Relaxed structures from a DFT study of these cases:
- bulk polar (Pca21) ZrO2; stress-free
- bulk AlB2-type ZrB2; stress-free
- a shorted capacitor of polar (Pca21) ZrO2 (001) between B-ended ZrB2(0001) electrodes; 8 cation planes thick, AlB2-type ZrB2 strained to fit the film, abrupt single-domain model

They can include metastable forms, forms that only their symmetry keeps from distorting, and reference structures, such as a clean host or a free molecule. Many lattices were held, and may come from another functional. Learned potentials proposed many of the starting structures, and made any amorphous part.

A periodic stack of film and electrode (80 B, 96 O and 78 Zr atoms), relaxed in r2SCAN+rVV10 with its third lattice vector free:
254
Lattice="5.2694 0 0 0 15.1772 0 0.718 6.5666 33.1366" pbc="T T T"
Zr 2.427 12.7 0.041
Zr 5.019 15.171 0.267
O 3.504 6.036 0.718
O 0.744 11.722 0.667
O 3.298 0.977 0.846
O 0.849 1.592 0.809
O 0.909 6.599 0.801
O 3.462 11.138 0.773
O 4.077 3.597 1.044
O 1.456 4.037 1.179
O 4.063 8.608 1.151
O 1.433 9.093 1.155
O 3.988 13.683 1.269
O 1.385 14.107 1.277
Zr 0.18 2.642 2.513
Zr 2.809 5.031 2.502
Zr 0.191 7.681 2.511
Zr 2.802 10.032 2.507
Zr 0.138 12.709 2.568
Zr 2.738 15.103 2.616
O 4.592 0.89 3.169
O 4.591 5.987 3.217
O 4.578 11.007 3.232
O 1.935 11.733 3.206
O 1.906 1.636 3.287
O 1.958 6.687 3.253
O 3.85 3.61 3.711
O 1.227 4.018 3.753
O 3.865 8.656 3.75
O 1.232 9.053 3.755
O 3.847 13.714 3.802
O 1.198 14.086 3.811
Zr 2.459 2.643 5.081
Zr 5.108 4.99 5.066
Zr 2.482 7.686 5.078
Zr 5.109 10.03 5.075
Zr 2.464 12.733 5.098
Zr 5.098 15.113 5.093
O 0.672 1.667 5.732
O 3.334 5.969 5.748
O 0.696 6.7 5.748
O 3.321 11.007 5.734
O 0.678 11.759 5.733
O 3.304 16.072 5.696
O 4.036 3.603 6.312
O 1.393 4.025 6.319
O 4.042 8.655 6.319
O 1.406 9.063 6.321
O 4.027 13.718 6.329
O 1.395 14.129 6.335
Zr 0.171 2.623 7.624
Zr 2.802 4.969 7.616
Zr 0.165 7.677 7.611
Zr 2.8 10.046 7.609
Zr 5.43 12.76 7.618
Zr 2.8 15.115 7.621
O 1.982 1.697 8.201
O 1.958 11.78 8.238
O 4.614 16.045 8.193
O 4.577 5.963 8.284
O 1.948 6.7 8.285
O 4.591 11.01 8.255
O 3.868 3.595 8.883
O 1.25 4.026 8.871
O 3.866 8.657 8.861
O 1.232 9.061 8.869
O 3.884 13.713 8.859
O 1.237 14.142 8.873
Zr 5.094 4.946 10.147
Zr 2.47 7.681 10.143
Zr 5.099 10.041 10.134
Zr 2.461 12.779 10.127
Zr 2.438 2.614 10.176
Zr 5.08 15.123 10.163
O 3.224 15.986 10.606
O 0.589 16.931 10.614
O 0.671 11.787 10.742
O 3.331 5.966 10.835
O 0.676 6.695 10.829
O 3.291 11.002 10.763
O 4.014 3.595 11.441
O 1.335 4.052 11.426
O 4.034 8.65 11.39
O 1.396 9.059 11.415
O 3.973 13.683 11.392
O 1.378 14.143 11.406
Zr 2.814 10.075 12.632
Zr 5.435 12.772 12.61
Zr 5.454 2.574 12.702
Zr 2.795 4.934 12.663
Zr 5.43 7.648 12.655
Zr 2.822 15.16 12.665
O 4.734 15.877 12.863
O 2.113 17.047 12.875
O 4.679 10.944 13.193
O 1.968 6.712 13.322
O 1.961 11.807 13.298
O 4.512 5.985 13.485
O 3.905 8.635 13.91
O 3.973 13.634 13.947
O 1.221 14.155 13.93
O 3.855 3.599 13.997
O 1.315 4.105 14.005
O 1.314 9.053 13.965
O 0.433 17.087 14.931
O 3.057 15.787 14.967
Zr 5.099 10.024 15.09
Zr 2.416 12.951 15.13
Zr 5.03 15.174 15.148
Zr 5.067 4.828 15.225
Zr 2.454 7.639 15.155
Zr 2.38 17.712 15.162
O 3.469 11.188 15.532
O 0.776 6.596 15.708
O 0.947 11.556 15.975
O 3.63 6.185 16.414
O 3.836 8.814 16.4
O 1.163 8.924 16.519
O 1.236 14.133 16.549
O 3.891 3.592 16.603
O 1.214 4.061 16.624
O 3.862 13.636 16.585
Zr 2.494 10.429 17.12
O 4.594 16.015 17.118
O 1.948 16.896 17.121
Zr 5.088 7.442 17.387
Zr 2.782 15.174 17.627
Zr 5.408 17.734 17.739
Zr 5.323 12.776 17.844
Zr 2.717 4.796 17.926
O 4.467 10.903 18.14
O 1.481 6.456 18.181
O 1.984 12.064 18.241
O 2.626 9.196 18.729
B 1.765 6.313 19.677
B 4.465 10.872 19.678
B 1.85 12.331 19.734
B 4.466 4.732 19.787
B 3.637 6.269 19.791
B 4.415 13.94 19.843
B 1.794 18.386 19.816
B 3.571 18.395 19.781
B 0.917 4.684 19.911
B 4.476 7.75 19.891
B 1.75 9.296 19.911
B 3.568 9.253 19.864
B 0.909 13.949 19.862
B 1.799 15.413 19.916
B 3.532 15.424 19.948
B 0.91 16.888 19.936
B 4.432 16.893 19.91
B 3.611 12.436 20.045
B 0.867 7.802 20.058
B 0.937 10.83 20.164
Zr 2.691 4.753 21.596
Zr 5.326 6.25 21.639
Zr 2.721 10.841 21.638
Zr 5.344 12.378 21.628
Zr 2.685 7.766 21.652
Zr 5.301 9.322 21.66
Zr 2.676 13.884 21.66
Zr 5.303 15.391 21.679
Zr 2.673 16.922 21.682
Zr 5.308 18.413 21.68
B 0.93 4.759 23.479
B 4.44 4.761 23.478
B 1.809 6.271 23.462
B 3.563 6.273 23.464
B 0.928 7.794 23.474
B 4.445 7.792 23.477
B 1.801 9.316 23.461
B 3.561 9.315 23.47
B 0.931 10.837 23.489
B 4.448 10.839 23.475
B 1.807 12.349 23.467
B 3.565 12.358 23.485
B 0.927 13.871 23.494
B 4.44 13.867 23.487
B 1.803 15.385 23.487
B 3.558 15.389 23.484
B 0.926 16.905 23.489
B 4.437 16.908 23.492
B 1.807 18.427 23.476
B 3.558 18.429 23.474
Zr 5.323 6.276 25.284
Zr 2.685 7.799 25.273
Zr 5.32 9.323 25.288
Zr 2.688 10.835 25.286
Zr 5.321 12.355 25.297
Zr 2.679 13.871 25.294
Zr 5.317 15.388 25.289
Zr 2.684 16.902 25.289
Zr 5.319 18.416 25.285
Zr 2.686 19.939 25.282
B 1.814 6.284 27.077
B 3.562 6.287 27.077
B 0.937 7.802 27.085
B 4.439 7.801 27.087
B 1.813 9.318 27.088
B 3.562 9.32 27.085
B 0.928 10.844 27.095
B 4.438 10.843 27.094
B 1.801 12.357 27.093
B 3.557 12.36 27.109
B 0.92 13.869 27.111
B 4.433 13.867 27.1
B 1.804 15.382 27.101
B 3.559 15.382 27.104
B 0.929 16.902 27.094
B 4.445 16.9 27.103
B 1.807 18.413 27.089
B 3.567 18.415 27.083
B 0.932 19.933 27.077
B 4.445 19.932 27.082
Zr 5.33 6.276 28.838
Zr 2.692 7.804 28.922
Zr 5.316 9.331 28.86
Zr 2.686 10.857 28.904
Zr 5.3 12.354 28.917
Zr 2.669 13.861 28.927
Zr 5.309 15.376 28.915
Zr 2.684 16.898 28.895
Zr 5.323 18.424 28.915
Zr 2.7 19.929 28.855
B 4.436 7.829 30.649
B 3.599 9.356 30.59
B 0.919 16.944 30.645
B 1.855 18.383 30.642
B 1.827 6.252 30.665
B 3.586 6.285 30.671
B 0.946 7.795 30.656
B 1.872 9.304 30.71
B 4.402 13.817 30.721
B 3.586 15.347 30.732
B 1.775 15.462 30.731
B 3.525 18.429 30.68
B 0.952 19.878 30.687
B 4.449 19.91 30.719
B 0.928 10.849 30.764
B 4.417 10.817 30.786
B 3.53 12.326 30.791
B 1.811 12.363 30.765
B 4.45 16.947 30.835
B 0.854 13.83 30.916
O 5.314 7.871 31.836
O 1.462 20.607 31.906
O 4.073 20.794 31.935
O 1.472 9.98 31.975
O 1.383 14.777 32.013
O 3.927 16.102 32.014
Zr 5.898 11.661 33.05
Zr 3.25 14.181 33.044
Zr 3.24 9.218 33.13
Zr 5.835 16.601 33.102
